Relaxed structures: amorphous SiO2/HfO2 with an oxide layer of 50% Ac and 50% Y

Each slab has the added oxide between SiO2 below and HfO2 above. Learned potentials melted, quenched and relaxed it. DFT then relaxed only its middle, for up to 12 steps.

A slab (Ac4Hf24O108Si24Y4), relaxed in r2SCAN:
164
Lattice="10.5 0 0 0 10.5 0 0 0 30" pbc="T T F"
O 2.688 8.373 5.418
O 8.114 7.74 5.515
O 5.634 8.903 5.457
O 8.917 5.226 5.75
O 0.233 7.231 5.739
O 9.83 2.774 5.962
O 2.514 5.866 6.087
Si 4.132 8.754 6.12
O 1.936 1.716 6.238
O 7.098 3.295 6.166
Si 9.237 6.753 6.178
Si 1.753 7.309 6.265
Si 7.04 8.724 6.262
O 4.581 2.198 6.427
O 4.945 4.82 6.408
Si 8.638 3.799 6.463
O 7.721 10.191 6.481
O 3.812 10.216 6.727
O 10.269 0.332 6.834
Si 0.407 1.832 6.789
Si 5.612 3.394 6.831
Si 3.354 1.25 6.939
Si 3.883 5.871 6.983
O 4.424 7.41 7.008
Si 8.854 0.055 7.593
O 9.16 6.843 7.801
O 6.888 8.104 7.783
O 1.863 7.658 7.885
O 8.757 3.938 8.09
O 0.353 2.418 8.328
O 8.46 1.379 8.443
O 5.71 3.415 8.436
O 3.043 1.366 8.507
O 3.432 5.638 8.538
O 9.001 9.326 8.638
Si 8.254 7.881 8.655
Si 9.342 2.672 8.921
Si 2.546 6.866 9.163
Si 3.681 1.045 10.012
Si 5.467 3.256 10.028
O 1.449 6.078 10.023
Y 2.093 4.087 10.148
O 7.889 7.386 10.124
O 3.619 7.584 10.084
O 5.172 1.634 10.15
O 3.487 10.005 10.307
O 9.364 2.978 10.476
O 4.164 4.036 10.491
O 6.841 3.691 10.784
O 2.652 1.861 10.979
Si 3.858 8.707 11.196
Si 8.317 3.903 11.405
O 8.953 5.397 11.382
Si 8.259 6.896 11.638
O 5.362 8.632 11.738
O 1.296 3.486 12.201
O 9.412 7.932 12.165
O 7.306 10.355 12.321
Si 2.445 2.381 12.523
O 2.816 8.482 12.466
O 4.619 0.359 12.737
O 7.156 6.681 12.751
Si 5.875 9.84 12.758
O 8.497 3.332 12.88
O 3.654 3.22 13.204
O 2.817 5.876 13.218
O 1.998 1.066 13.387
Y 8.519 1.196 13.386
O 10.292 10.007 13.587
Si 2.418 7.401 13.657
Si 9.91 8.354 13.651
O 0.784 7.412 13.821
Ac 0.011 4.547 14.124
Si 3.44 4.614 14.093
Si 0.741 0.634 14.41
O 5.813 9.281 14.356
O 10.38 1.965 14.546
Y 3.546 10.096 14.459
O 4.837 4.952 14.805
O 8.954 7.995 14.856
O 3.063 7.95 15.007
Ac 6.74 6.786 15.093
O 7.74 0.798 15.209
O 2.321 4.198 15.196
O 8.612 4.884 15.508
O 1.498 10.373 15.578
O 4.529 0.874 15.791
Hf 6.318 0.027 16.17
Ac 4.561 3.295 16.662
O 6.353 8.668 17.094
O 6.513 4.838 17.261
O 0.137 5.717 17.285
O 6.252 1.713 17.359
Hf 8.852 4.704 17.405
Ac 1.175 8.658 17.504
O 10.476 0.169 18.252
O 10.428 3.313 18.343
O 2.544 3.272 18.534
O 2.54 0.103 18.554
O 8.187 6.25 18.581
O 2.322 6.717 18.619
Hf 1.29 5.013 18.73
O 7.727 10.297 18.707
Hf 1.155 1.605 18.829
O 7.965 3.368 18.833
O 4.381 5.042 19.124
O 4.298 8.587 19.051
Hf 6.34 8.753 19.096
Hf 6.782 1.528 19.227
Hf 6.425 5.012 19.242
O 10.306 8.172 19.591
O 5.505 0.08 19.912
O 5.552 3.045 19.877
O 5.843 6.877 19.896
Hf 3.744 6.869 20.068
Y 9.383 10.174 20.146
O 10.387 5.144 20.19
Hf 3.561 10.164 20.197
Hf 3.667 3.43 20.317
Hf 9.107 6.818 20.308
Hf 9.32 3.306 20.364
O 0.099 1.708 20.475
O 2.768 1.6 20.685
O 7.841 8.462 20.709
O 8.031 1.643 20.818
O 2.546 5.066 20.784
O 7.841 4.986 20.853
O 2.614 8.514 20.863
O 3.837 3.312 22.446
O 9.089 3.304 22.448
O 3.844 6.804 22.446
O 9.092 6.807 22.445
O 3.842 10.303 22.448
O 9.091 10.304 22.447
O 1.312 3.305 22.643
O 6.563 3.306 22.642
O 1.318 6.808 22.637
O 6.567 6.807 22.645
O 1.316 10.306 22.643
O 6.566 10.305 22.639
Hf 2.429 1.556 22.932
Hf 7.68 1.556 22.932
Hf 2.431 5.057 22.93
Hf 7.679 5.056 22.931
Hf 2.435 8.557 22.931
Hf 7.684 8.556 22.933
Hf 5.092 3.306 24.029
Hf 10.343 3.304 24.032
Hf 5.097 6.806 24.031
Hf 10.349 6.806 24.027
Hf 5.099 10.304 24.03
Hf 10.347 10.303 24.031
O 3.803 1.562 24.4
O 9.052 1.557 24.404
O 3.8 5.059 24.406
O 9.052 5.059 24.402
O 3.808 8.555 24.405
O 9.058 8.557 24.405
O 0.992 1.555 24.459
O 6.242 1.554 24.455
O 0.993 5.056 24.453
O 6.242 5.055 24.456
O 0.999 8.554 24.454
O 6.249 8.557 24.457

A slab (Ac4Hf24O108Si24Y4), relaxed in r2SCAN:
164
Lattice="10.5 0 0 0 10.5 0 0 0 30" pbc="T T F"
O 8.064 9.692 5.403
O 6.904 7.275 5.644
O 8.141 2.042 5.844
O 1.685 6.778 5.914
O 9.667 7.594 5.918
O 1.143 9.414 5.908
O 4.306 6.373 6.04
Si 8.178 8.204 6.108
O 1.596 1.596 6.221
O 2.412 4.269 6.282
Si 8.206 0.493 6.397
Si 0.683 7.931 6.442
O 10.346 3.455 6.596
Si 2.838 5.842 6.567
Si 5.647 7.048 6.696
Si 0.858 0.258 6.789
O 9.749 0.4 6.912
Si 1.409 3.101 6.855
Si 8.802 3.103 6.921
O 8.108 4.556 7.096
O 5.395 8.51 7.426
O 6.993 0.261 7.492
O 7.948 8.412 7.728
O 6.148 6.028 7.844
O 0.767 7.976 8.072
O 2.857 6.079 8.161
Si 6.639 9.309 8.161
O 8.52 2.298 8.317
O 1.36 10.481 8.312
O 1.627 2.932 8.442
Si 7.375 5.182 8.413
O 8.541 5.942 9.232
Si 0.899 9.18 9.163
O 6.852 3.969 9.347
O 5.216 9.93 9.296
Si 2.121 6.787 9.474
Si 7.514 2.515 9.607
O 0.687 6.112 9.835
Si 2.307 2.663 9.929
O 2.101 8.416 9.938
O 7.338 8.903 9.88
O 10.017 9.454 9.858
O 3.423 1.417 9.991
O 6.234 1.641 10.068
Si 4.902 0.69 10.269
Si 9.667 6.049 10.395
O 3.2 3.886 10.469
O 3.276 6.45 10.543
Si 8.751 8.948 10.748
O 8.587 2.397 10.82
O 0.901 2.563 10.809
Ac 5.344 7.764 11.01
O 9.178 7.378 11.21
O 9.697 4.713 11.345
Si 9.978 3.051 11.452
Si 3.677 5.095 11.47
O 5.243 5.458 11.602
O 4.916 0.118 11.829
O 8.613 9.935 11.953
O 2.771 5.25 12.753
O 9.77 2.682 12.977
O 4.321 8.438 13.106
Y 8.024 1.024 13.248
Si 5.033 9.885 13.374
O 6.591 9.758 13.72
Ac 9.342 4.939 14.313
Y 3.056 6.802 14.286
O 4.295 0.185 14.58
O 6.421 1.882 14.738
O 9.29 0.302 14.822
O 1.298 5.649 15.042
O 7.075 4.811 15.226
O 9.392 7.149 15.244
O 4.382 5.589 15.315
Si 4.954 1.498 15.365
O 3.825 2.605 15.359
O 9.048 2.876 15.511
O 2.043 8.122 15.838
Si 9.735 1.462 15.868
Si 5.885 5.739 15.904
O 6.313 7.27 16.039
Ac 7.915 8.954 16.122
O 0.833 1.488 16.174
Hf 0.449 6.921 16.436
Ac 2.238 3.824 16.496
Y 7.113 3.042 16.732
Y 1.619 9.991 16.826
O 5.385 1.241 16.95
O 10.269 5.027 16.999
O 10.266 8.723 17.156
O 8.974 1.082 17.265
O 5.797 4.862 17.316
O 2.999 0.077 18.416
O 3.038 5.774 18.412
O 3.515 3.068 18.67
O 8.652 3.292 18.66
O 0.676 6.782 18.726
O 8.21 9.562 18.658
O 0.771 3.13 18.806
O 8.653 6.672 18.765
O 6.03 2.944 18.879
O 0.49 10.261 18.924
Hf 4.672 1.281 18.967
Hf 9.941 1.568 19.006
Hf 9.92 4.95 18.994
O 5.492 9.749 19.012
Hf 4.72 4.802 19.052
O 5.556 6.884 19.096
Hf 9.861 8.401 19.22
Si 4.966 8.316 19.603
O 3.401 8.299 20.023
Hf 2.155 6.476 20.153
Hf 2.2 3.114 20.344
Hf 7.379 3.119 20.343
Hf 7.296 10.062 20.326
Hf 2.05 10.231 20.267
O 8.52 1.305 20.369
Hf 7.39 6.586 20.358
O 3.324 1.352 20.579
O 8.523 4.883 20.583
O 6.01 1.254 20.718
O 3.341 4.819 20.694
O 6.038 4.844 20.713
O 0.776 4.924 20.658
O 0.878 8.406 20.734
O 0.785 1.421 20.774
O 8.516 8.322 20.792
O 5.985 8.371 20.9
O 1.939 3.109 22.45
O 1.943 6.605 22.449
O 1.939 10.102 22.449
O 7.195 3.106 22.458
O 7.194 6.599 22.454
O 7.188 10.108 22.456
O 4.664 3.105 22.643
O 9.916 6.609 22.646
O 9.909 10.105 22.641
O 9.915 3.109 22.654
O 4.667 6.605 22.651
O 4.663 10.108 22.651
Hf 0.525 1.355 22.929
Hf 5.779 1.357 22.941
Hf 0.53 4.859 22.935
Hf 5.781 4.854 22.937
Hf 0.529 8.359 22.931
Hf 5.777 8.357 22.937
Hf 3.191 3.105 24.033
Hf 8.443 3.106 24.044
Hf 3.191 6.604 24.037
Hf 8.444 6.605 24.039
Hf 3.188 10.105 24.036
Hf 8.443 10.105 24.038
O 1.892 1.355 24.402
O 7.145 1.359 24.417
O 1.893 4.861 24.412
O 7.146 4.855 24.416
O 1.896 8.357 24.406
O 7.148 8.355 24.408
O 4.333 1.36 24.462
O 9.587 1.351 24.457
O 4.336 4.851 24.456
O 9.589 4.861 24.462
O 4.337 8.355 24.462
O 9.59 8.358 24.459

A slab (Ac4Hf24O108Si24Y4), relaxed in r2SCAN:
164
Lattice="10.5 0 0 0 10.5 0 0 0 30" pbc="T T F"
O 3.106 8.949 5.431
O 0.48 10.253 5.46
O 5.95 8.423 5.582
O 4.925 0.256 5.912
O 8.492 9.428 6.019
Si 4.584 9.181 6.109
O 8.967 1.576 6.16
Si 1.683 9.349 6.154
Si 9.61 0.079 6.338
O 7.892 6.78 6.257
Si 7.364 8.308 6.426
O 0.907 7.991 6.547
O 6.48 2.259 6.675
O 8.209 4.13 6.85
O 10.202 5.732 6.97
Si 5.309 1.259 7.115
Si 8.014 2.541 7.082
Si 8.597 5.654 7.201
O 3.987 2.076 7.484
O 2.145 10.183 7.466
Si 0.682 6.831 7.626
O 4.511 8.769 7.703
O 10.131 0.107 7.896
O 2.105 6.207 7.997
O 7.072 8.589 8.009
O 5.833 0.377 8.378
O 1.533 2.036 8.444
Si 1.116 0.447 8.459
Si 5.747 9.278 8.648
O 8.243 2.182 8.654
Si 3.064 2.583 8.682
O 3.358 4.165 8.75
O 8.265 6.064 8.751
O 0.012 7.313 9.03
Si 2.675 5.5 9.317
Si 9.119 6.975 9.805
O 1.266 4.954 9.942
O 1.232 10.421 10.02
O 3.694 1.97 10.063
O 5.616 8.822 10.149
Si 8.291 2.737 10.166
O 7.042 3.775 10.349
O 9.677 3.483 10.495
O 8.226 8.164 10.464
O 3.528 5.957 10.616
O 6.448 6.43 10.909
Si 0.084 4.755 11.002
O 9.599 6.054 11.027
Si 6.701 8.033 11.093
O 8.187 1.462 11.217
Si 6.661 4.923 11.418
Si 1.336 0.009 11.673
Si 3.702 1.975 11.683
Si 3.701 5.047 11.975
O 2.699 0.779 12.124
O 0.22 1.176 12.134
O 3.12 3.488 12.135
O 5.264 4.576 12.145
Si 9.177 0.85 12.416
O 0.669 4.558 12.447
O 5.05 1.68 12.518
O 6.352 8.708 12.491
O 7.763 4.839 12.585
O 1.137 9.182 12.553
O 8.807 9.829 12.681
Y 6.604 0.228 13.135
O 3.416 5.899 13.297
O 8.597 1.564 13.774
Si 7.749 5.64 14.008
Y 10.025 8.384 14.043
O 9.177 6.321 14.148
Ac 10.146 3.542 14.181
O 6.503 6.667 14.223
Y 3.261 7.661 14.623
Ac 4.341 3.861 14.83
O 7.497 4.345 14.993
O 1.248 7.217 15.193
O 7.904 8.826 15.244
O 6.323 0.633 15.276
O 1.855 4.177 15.432
Si 6.763 7.707 15.518
O 2.903 9.819 15.575
O 5.29 8.477 15.684
O 10.424 9.787 15.744
Y 8.516 0.442 16.135
O 10.489 1.785 16.136
O 3.783 6.009 16.082
O 3.863 1.863 16.215
Hf 4.715 10.472 16.194
O 9.856 4.722 16.38
Hf 1.198 5.674 16.46
Hf 1.394 0.268 16.609
O 7.188 6.62 16.659
Hf 7.473 4.631 17.005
O 5.624 3.772 17.143
O 8.324 2.689 17.52
Hf 10.341 3.109 17.689
Si 3.79 6.02 17.714
O 1.797 1.975 17.929
O 2.425 6.878 18.02
O 4.64 0.194 18.125
Hf 4.107 2.642 18.14
O 3.372 4.523 18.26
O 0.878 4.753 18.332
O 8.48 10.381 18.263
O 5.155 6.411 18.42
O 1.405 10.075 18.483
O 8.454 4.932 18.792
O 5.447 2.121 19.523
O 9.91 7.888 19.633
O 10.316 2.506 19.654
Hf 1.411 1.217 19.868
Hf 8.696 9.504 19.924
Hf 1.915 4.573 20.016
O 4.555 8.617 20.025
Hf 5.044 0.107 20.07
Ac 7.771 2.719 20.088
O 2.735 2.807 20.078
O 7.335 7.866 20.063
Ac 1.899 8.246 20.091
Hf 8.789 6.307 20.174
Hf 5.514 6.921 20.271
O 7.01 0.121 20.711
O 3.131 0.177 20.713
O 3.374 5.793 20.692
O 10.41 10.438 20.729
O 0.044 5.391 20.784
O 6.918 5.38 20.799
O 1.659 1.54 22.378
O 5.16 1.54 22.382
O 8.66 1.541 22.382
O 1.661 6.792 22.388
O 5.16 6.788 22.385
O 8.663 6.792 22.384
O 1.663 4.265 22.577
O 5.162 4.261 22.579
O 8.663 4.265 22.582
O 1.663 9.513 22.58
O 5.163 9.511 22.576
O 8.661 9.513 22.578
Hf 3.414 0.126 22.862
Hf 6.913 0.128 22.865
Hf 10.411 0.128 22.863
Hf 3.413 5.378 22.867
Hf 6.913 5.377 22.867
Hf 10.412 5.38 22.869
Hf 1.662 2.79 23.964
Hf 5.162 2.789 23.968
Hf 8.662 2.789 23.968
Hf 1.661 8.042 23.972
Hf 5.162 8.04 23.969
Hf 8.661 8.041 23.969
O 3.412 1.494 24.333
O 6.913 1.494 24.339
O 10.412 1.495 24.335
O 3.413 6.745 24.341
O 6.912 6.745 24.338
O 10.411 6.746 24.343
O 3.412 3.936 24.392
O 6.911 3.935 24.394
O 10.415 3.935 24.392
O 3.413 9.187 24.393
O 6.91 9.186 24.393
O 10.411 9.188 24.392

A slab (Ac4Hf24O108Si24Y4), relaxed in r2SCAN:
164
Lattice="10.5 0 0 0 10.5 0 0 0 30" pbc="T T F"
O 5.563 3.87 5.414
O 8.309 4.967 5.428
O 2.836 3.386 5.648
O 0.028 6.51 5.688
O 0.514 9.245 5.804
O 0.252 3.848 5.912
O 1.137 1.319 6.106
Si 7.028 4.199 6.116
Si 9.777 5.136 6.15
O 6.629 0.207 6.309
O 9.182 0.542 6.327
O 7.637 2.713 6.324
Si 4.324 3.213 6.29
O 4.456 1.588 6.419
Si 1.472 2.885 6.385
Si 0.607 7.782 6.518
O 4.326 9.26 6.468
Si 0.201 0.11 6.639
Si 7.81 1.194 6.824
O 2.194 7.564 6.836
Si 5.103 0.162 6.86
O 6.644 5.121 7.411
Si 3.623 8.075 7.407
O 4.559 6.758 7.62
O 4.365 4.037 7.713
O 9.522 5.233 7.737
O 10.154 7.907 7.841
O 1.792 2.909 7.976
Si 5.218 5.362 8.179
O 0.399 10.289 8.26
O 7.838 1.337 8.426
O 5.194 0.178 8.468
O 3.38 8.829 8.832
Si 10.381 8.952 9.073
Si 9.257 4.848 9.3
Si 1.612 3.519 9.476
O 8.184 3.621 9.536
Si 4.513 9.743 9.63
Si 8.109 2.04 9.832
O 0.197 4.202 9.775
O 5.279 5.331 9.8
O 2.72 4.674 9.88
O 9.067 9.199 9.933
O 1.031 8.339 10.035
O 8.71 6.083 10.143
O 5.558 8.813 10.414
O 1.954 2.282 10.492
O 3.763 0.329 10.627
O 9.498 1.616 10.6
Si 4.123 4.573 10.673
O 6.906 1.593 10.865
O 4.455 2.988 10.941
Ac 7.658 7.899 11.136
Si 3.342 1.779 11.168
Si 0.928 8.621 11.593
O 0.476 10.201 11.849
Si 9.81 0.847 11.988
O 4.125 5.231 12.158
O 10.435 7.514 12.312
O 8.373 0.114 12.388
Si 7.006 1.053 12.394
O 2.326 8.582 12.361
O 3.205 1.774 12.798
O 5.868 0.015 12.91
O 10.26 1.731 13.256
Y 3.496 7.006 13.327
O 6.991 2.353 13.385
Ac 2.024 0.045 14.013
Ac 4.676 3.486 14.002
Si 0.118 7.409 13.978
O 4.221 8.889 14.177
O 0.138 9.014 14.335
Si 5.679 9.584 14.256
O 1.552 6.726 14.392
O 6.886 8.491 14.399
O 9.219 6.989 14.651
Y 8.723 2.373 14.843
O 4.55 5.797 14.942
O 8.277 0.404 15.137
Hf 8.785 9.073 15.362
O 2.352 4.119 15.541
O 5.618 0.052 15.552
O 3.59 1.877 15.858
O 1.015 1.725 15.971
O 7.381 3.821 16.046
Si 2.274 2.754 16.347
Ac 6.448 6.396 16.423
Y 2.482 6.197 16.564
O 10.326 9.967 16.604
Hf 4.847 0.803 17.137
Si 0.041 0.988 17.145
O 7.99 8.358 17.077
O 9.324 2.062 17.236
O 0.868 7.496 17.161
O 4.242 7.429 17.362
O 2.242 2.955 17.921
Hf 7.642 3.353 17.999
O 5.91 2.125 18.07
O 3.44 10.347 18.168
O 0.994 0.551 18.408
O 6.163 4.815 18.435
Hf 0.358 8.848 18.394
O 9.012 4.772 18.476
O 5.958 9.975 18.5
O 2.397 5.472 18.732
O 9.195 10.25 18.8
Hf 4.388 8.629 18.939
Hf 7.703 8.935 19.017
O 6.364 7.429 19.239
O 2.122 8.414 19.444
O 9.457 7.641 19.482
O 7.959 2.221 19.826
Hf 2.283 3.566 19.783
Hf 2.349 0.452 20.064
O 3.584 2.059 20.079
Hf 5.705 5.733 20.142
Hf 9.34 5.737 20.092
Y 5.909 1.154 20.18
Hf 9.574 1.076 20.278
O 0.805 2.241 20.322
Hf 2.37 6.597 20.332
O 4.217 7.216 20.41
O 3.899 4.726 20.709
O 0.707 5.073 20.67
O 4.095 10.001 20.684
O 7.544 10.093 20.736
O 7.548 5.093 20.773
O 0.54 10.076 20.751
O 2.312 0.799 22.353
O 5.817 0.796 22.352
O 9.315 0.8 22.353
O 2.321 6.049 22.366
O 5.82 6.048 22.366
O 9.322 6.053 22.372
O 2.32 8.769 22.549
O 2.316 3.522 22.557
O 5.819 3.521 22.554
O 9.318 3.526 22.561
O 5.819 8.767 22.55
O 9.319 8.772 22.558
Hf 4.068 4.637 22.846
Hf 0.57 9.887 22.834
Hf 4.069 9.886 22.832
Hf 7.568 9.885 22.836
Hf 0.569 4.64 22.854
Hf 7.568 4.64 22.851
Hf 2.315 2.047 23.941
Hf 5.816 2.047 23.939
Hf 9.315 2.047 23.942
Hf 2.322 7.303 23.948
Hf 5.819 7.301 23.949
Hf 9.321 7.304 23.954
O 0.564 0.752 24.309
O 4.067 0.754 24.304
O 7.565 0.753 24.309
O 0.577 6.007 24.329
O 4.072 6.006 24.321
O 7.569 6.006 24.326
O 0.566 3.194 24.375
O 4.066 3.195 24.37
O 7.565 3.195 24.373
O 7.567 8.449 24.37
O 0.573 8.45 24.368
O 4.07 8.451 24.369

A slab (Ac4Hf24O108Si24Y4), relaxed in r2SCAN:
164
Lattice="10.5 0 0 0 10.5 0 0 0 29" pbc="T T F"
O 8.124 0.929 5.019
O 9.106 3.44 5.22
O 7.974 6.078 5.163
O 7.489 8.835 5.236
O 5.513 0.102 5.332
O 0.269 1.223 5.291
Si 9.298 1.867 5.657
Si 7.098 10.354 5.681
O 2.879 0.58 5.831
O 4.642 2.486 5.924
Si 8.251 4.642 5.942
Si 7.268 7.373 5.917
O 5.643 7.14 5.956
O 6.774 4.021 6.141
O 1.047 9.253 6.096
Si 1.318 0.357 6.212
Si 4.408 0.924 6.216
O 4.247 4.987 6.178
O 2.831 7.26 6.275
Si 5.257 3.793 6.61
Si 4.265 6.544 6.598
Si 1.547 7.996 7.002
O 7.22 0.104 7.293
O 9.171 1.807 7.277
O 9.016 5.047 7.331
O 0.276 7.023 7.285
O 8.074 7.434 7.35
O 1.049 0.831 7.748
O 4.71 0.629 7.806
Si 9.333 6.546 7.905
O 5.75 8.758 8.109
O 5.366 3.629 8.223
O 4.401 6.579 8.22
Si 6.03 10.327 8.346
Si 10.263 1.562 8.43
O 2.059 8.61 8.409
O 2.837 3.448 8.783
O 0.267 3.029 8.935
Si 5.137 7.672 9.14
Si 4.329 3.581 9.43
O 9.466 6.517 9.522
O 9.607 0.786 9.66
Si 1.621 3.032 9.778
O 6.207 0.179 9.931
O 6.381 7.128 10.009
Si 2.408 8.342 9.959
O 4.035 8.314 10.136
O 4.734 2.316 10.308
O 1.894 6.847 10.348
O 1.942 1.6 10.418
O 4.461 4.8 10.509
O 1.524 4.173 10.908
O 1.769 9.491 10.875
Si 5.21 0.987 11.021
Si 9.479 6.784 11.114
Si 1.667 5.672 11.431
O 3.899 0.22 11.527
Si 2.254 0.425 11.51
Si 6.7 7.12 11.592
O 9.605 8.299 11.563
Ac 8.517 10.463 11.574
O 8.069 6.214 11.77
O 0.156 6 12.011
Si 4.467 5.12 12.105
O 6.163 1.275 12.278
O 6.847 8.574 12.257
O 5.464 6.394 12.352
O 2.931 5.625 12.474
O 1.62 0.809 12.914
O 4.959 3.986 13.124
O 2.03 8.596 13.775
Y 5.413 8.959 13.943
O 9.15 10.182 13.861
Hf 5.277 2.062 14.162
Ac 10.211 7.93 14.156
O 4.447 0.286 14.383
O 7.137 1.632 14.738
O 4.274 7.203 14.781
O 3.546 2.643 14.938
Si 2.745 7.767 14.974
Ac 2.107 0.726 15.237
Ac 8.192 3.831 15.2
O 1.804 6.443 15.16
Y 3.952 4.766 15.382
O 6.731 9.355 15.528
Hf 8.412 0.228 15.601
O 10.047 5.449 15.733
O 5.867 3.723 15.844
O 9.522 1.983 15.854
O 2.726 8.821 16.194
O 9.634 9.022 16.163
O 2.084 4.302 16.255
Si 1.018 5.58 16.473
O 1.259 6.894 17.535
O 1.132 1.935 17.699
O 7.561 2.219 17.738
O 7.829 4.737 17.687
O 4.224 4.836 17.717
Y 6.057 9.006 17.66
O 4.276 2.307 17.838
O 8.019 10.241 17.751
O 4.129 10.146 17.88
Y 9.636 3.117 17.958
Hf 6.018 3.479 18.021
O 0.689 4.641 17.994
O 0.859 9.655 18.128
Hf 2.562 3.345 18.172
O 4.54 7.535 18.239
Hf 9.433 8.764 18.182
O 7.612 7.585 18.27
Hf 2.692 8.648 18.259
Hf 8.001 5.917 19.324
Hf 0.888 0.725 19.423
Hf 4.324 0.908 19.439
Hf 7.73 0.927 19.434
Hf 4.185 5.995 19.401
O 9.74 7.166 19.424
Hf 0.837 6.011 19.464
O 9.615 1.819 19.574
O 2.558 1.975 19.745
O 6.021 2.161 19.675
O 6.071 4.994 19.703
O 2.506 7.2 19.739
O 2.599 4.641 19.821
O 6.109 10.043 19.774
O 9.548 4.671 19.903
O 2.638 9.942 19.92
O 9.471 9.887 19.893
O 0.824 0.596 21.539
O 4.324 0.603 21.536
O 7.824 0.603 21.538
O 0.828 5.846 21.543
O 4.325 5.854 21.541
O 7.824 5.855 21.543
O 0.826 3.32 21.733
O 4.325 3.328 21.736
O 7.828 3.329 21.731
O 0.825 8.57 21.724
O 4.326 8.577 21.738
O 7.824 8.577 21.736
Hf 2.575 4.441 22.026
Hf 6.076 4.446 22.021
Hf 9.578 4.444 22.025
Hf 2.574 9.69 22.017
Hf 6.074 9.693 22.023
Hf 9.575 9.692 22.018
Hf 0.824 1.852 23.124
Hf 4.324 1.855 23.122
Hf 7.825 1.859 23.12
Hf 0.825 7.107 23.122
Hf 4.324 7.105 23.127
Hf 7.824 7.109 23.127
O 2.573 0.56 23.489
O 6.072 0.565 23.492
O 9.574 0.562 23.491
O 6.077 3.006 23.546
O 2.577 5.813 23.497
O 6.073 5.814 23.495
O 9.575 5.815 23.496
O 2.57 8.255 23.548
O 9.578 8.257 23.547
O 2.573 3.002 23.554
O 9.575 3.005 23.551
O 6.075 8.256 23.555

A slab (Ac4Hf24O108Si24Y4), relaxed in r2SCAN:
164
Lattice="10.5 0 0 0 10.5 0 0 0 30" pbc="T T F"
O 7.371 4.934 5.479
O 4.651 5.591 5.45
O 1.428 1.684 5.726
O 9.384 2.866 5.72
O 2.756 3.813 5.687
O 6.246 7.569 5.665
O 9.777 0.232 5.99
Si 6.162 5.963 5.968
O 4.251 1.66 6.152
Si 10.389 1.69 6.294
O 6.855 2.518 6.33
Si 8.045 3.649 6.307
Si 3.29 5.213 6.269
O 2.093 6.323 6.281
O 6.211 10.37 6.291
Si 2.782 2.344 6.375
O 8.3 8.687 6.439
O 0.492 8.458 6.628
Si 6.706 8.83 6.611
Si 5.757 1.38 6.766
Si 9.676 9.382 6.874
Si 1.117 7.121 7.32
O 6.214 5.723 7.573
O 8.59 4.231 7.747
O 3.717 4.89 7.799
O 10.267 6.33 7.806
O 10.495 1.789 7.926
O 2.528 2.356 7.993
O 6.161 8.542 8.108
O 5.701 1.542 8.378
O 9.468 9.701 8.444
O 0.676 4.146 8.611
Si 9.78 4.975 8.572
Si 5.046 5.304 8.605
O 2.06 7.514 8.591
Si 1.121 2.605 8.767
O 5.551 4.009 9.456
O 4.774 6.536 9.633
Si 6.54 8.701 9.637
Si 6.093 2.457 9.658
O 7.666 2.336 9.857
Si 9.614 9.179 9.978
O 9.179 5.037 10.053
Si 1.605 7.204 10.144
O 8.003 8.697 10.206
O 0.149 7.971 10.279
O 1.264 2.724 10.391
O 1.596 5.642 10.579
O 5.302 8.852 10.57
O 5.278 1.8 10.922
Si 4.379 7.491 10.934
O 2.816 7.917 10.957
O 9.977 10.39 10.972
Y 8.814 3.289 11.334
Si 1.521 4.148 11.339
O 2.845 3.915 12.214
O 0.202 4.139 12.281
O 4.917 6.893 12.261
Si 0.091 0.315 12.45
Si 5.861 1.783 12.449
O 1.53 0.947 12.488
O 6.92 3.046 12.479
O 6.499 0.313 12.765
O 9.477 1.452 12.958
Ac 5.229 4.814 13.248
O 0.054 9.584 13.479
O 4.726 2.121 13.568
O 9.734 7.118 13.693
Y 2.522 2.251 13.801
O 8.041 9.081 14.091
Si 6.99 10.299 14.236
Y 10.176 5.144 14.258
Si 9.579 8.565 14.292
Si 9.117 1.833 14.552
O 9.02 3.399 14.71
O 7.709 1.118 14.912
O 1.489 4.004 14.903
O 6.615 5.388 15.015
O 5.907 9.903 15.323
O 3.98 4.444 15.449
O 10.252 1.257 15.564
O 2.618 0.884 15.659
O 9.972 8.73 15.885
Si 2.461 4.74 15.989
O 2.129 6.334 16.122
O 4.944 7.227 16.293
O 9.921 5.625 16.367
Hf 1.085 0.025 16.523
Ac 4.991 1.252 16.616
Hf 5.561 5.286 16.607
O 6.109 3.413 17.27
O 2.262 3.864 17.349
Hf 0.195 7.14 17.269
Ac 7.02 8.428 17.259
O 1.664 8.719 17.262
Ac 10.119 3.368 17.488
Hf 3.419 7.648 17.458
O 4.588 9.376 17.75
O 1.045 0.906 18.235
O 3.908 5.835 18.237
O 6.531 5.952 18.296
O 7.362 10.316 18.537
O 8.329 2.321 18.627
O 9.252 7.648 18.617
O 1.294 6.203 18.677
O 4.651 1.144 18.95
Hf 6.971 3.904 19.044
O 8.737 4.847 19.032
Hf 2.567 4.369 19.322
O 0.781 3.271 19.572
O 4.784 4.066 19.636
O 3.459 7.996 19.629
O 6.056 8.016 19.807
Hf 4.742 9.667 19.752
Hf 8.004 0.954 20.026
Hf 4.954 6.316 20.023
Hf 8.415 6.461 20.095
Hf 1.304 1.434 20.25
Y 1.425 7.38 20.47
Hf 4.792 2.218 20.572
O 6.778 2.617 20.566
O 2.868 2.781 20.611
O 9.987 0.479 20.697
O 2.997 0.093 20.759
O 6.678 5.45 20.794
O 2.966 5.705 20.814
O 6.224 0.157 20.874
O 10.113 6.068 20.896
O 1.259 1.477 22.469
O 4.753 1.475 22.463
O 8.262 1.478 22.461
O 1.259 6.725 22.465
O 4.756 6.726 22.465
O 8.26 6.729 22.462
O 1.257 4.203 22.659
O 4.754 4.204 22.654
O 8.256 4.206 22.655
O 1.259 9.452 22.657
O 4.755 9.454 22.661
O 8.259 9.458 22.657
Hf 6.507 0.071 22.948
Hf 10.01 0.074 22.95
Hf 3.006 5.324 22.95
Hf 6.506 5.323 22.948
Hf 10.006 5.323 22.948
Hf 3.007 0.072 22.954
Hf 4.755 2.738 24.044
Hf 8.256 2.737 24.043
Hf 1.257 7.988 24.048
Hf 4.757 7.987 24.049
Hf 8.258 7.99 24.045
Hf 1.256 2.739 24.05
O 3.008 1.449 24.423
O 6.508 1.448 24.414
O 10.007 1.448 24.42
O 3.006 6.698 24.42
O 6.508 6.699 24.417
O 10.007 6.7 24.417
O 3.007 3.89 24.476
O 6.504 3.888 24.47
O 10.004 3.889 24.474
O 3.005 9.139 24.481
O 6.507 9.139 24.474
O 10.007 9.141 24.474
